Relaxed crystal structures

CeHfO4 (Fd-3m), relaxed in r2SCAN:
{"group": "Fd-3m", "origin": 2, "cell": {"a": 10.498}, "sites": [["Hf", "16c", 0, 0, 0], ["Ce", "16d", 0.5, 0.5, 0.5], ["O", "48f", 0.3641, 0.125, 0.125], ["O", "8a", 0.125, 0.125, 0.125], ["O", "8b", 0.375, 0.375, 0.375]]}

YPaO4 (Fd-3m), relaxed in r2SCAN:
{"group": "Fd-3m", "origin": 2, "cell": {"a": 10.765}, "sites": [["Pa", "16c", 0, 0, 0], ["Y", "16d", 0.5, 0.5, 0.5], ["O", "48f", 0.3631, 0.125, 0.125], ["O", "8a", 0.125, 0.125, 0.125], ["O", "8b", 0.375, 0.375, 0.375]]}

SmPaO4 (Fd-3m), relaxed in r2SCAN:
{"group": "Fd-3m", "origin": 2, "cell": {"a": 10.885}, "sites": [["Pa", "16c", 0, 0, 0], ["Sm", "16d", 0.5, 0.5, 0.5], ["O", "48f", 0.3599, 0.125, 0.125], ["O", "8a", 0.125, 0.125, 0.125], ["O", "8b", 0.375, 0.375, 0.375]]}

CaUO4 (Fd-3m), relaxed in r2SCAN:
{"group": "Fd-3m", "origin": 2, "cell": {"a": 10.671}, "sites": [["U", "16c", 0, 0, 0], ["Ca", "16d", 0.5, 0.5, 0.5], ["O", "48f", 0.3502, 0.125, 0.125], ["O", "8a", 0.125, 0.125, 0.125], ["O", "8b", 0.375, 0.375, 0.375]]}

CaUO4 (I41/amd), no spin, relaxed in r2SCAN:
{"group": "I4_1/amd", "origin": 2, "cell": {"a": 5.333, "c": 10.385}, "sites": [["Ca", "4a", 0, 0.75, 0.125], ["U", "4b", 0, 0.25, 0.375], ["O", "16f", 0.2756, 0, 0]]}

SmPaO4 (R-3m), relaxed in r2SCAN:
{"group": "R-3m", "cell": {"a": 3.885, "c": 18.51}, "sites": [["Sm", "3a", 0, 0, 0], ["Pa", "3b", 0, 0, 0.5], ["O", "6c", 0, 0, 0.1321], ["O", "6c", 0, 0, 0.3826]]}
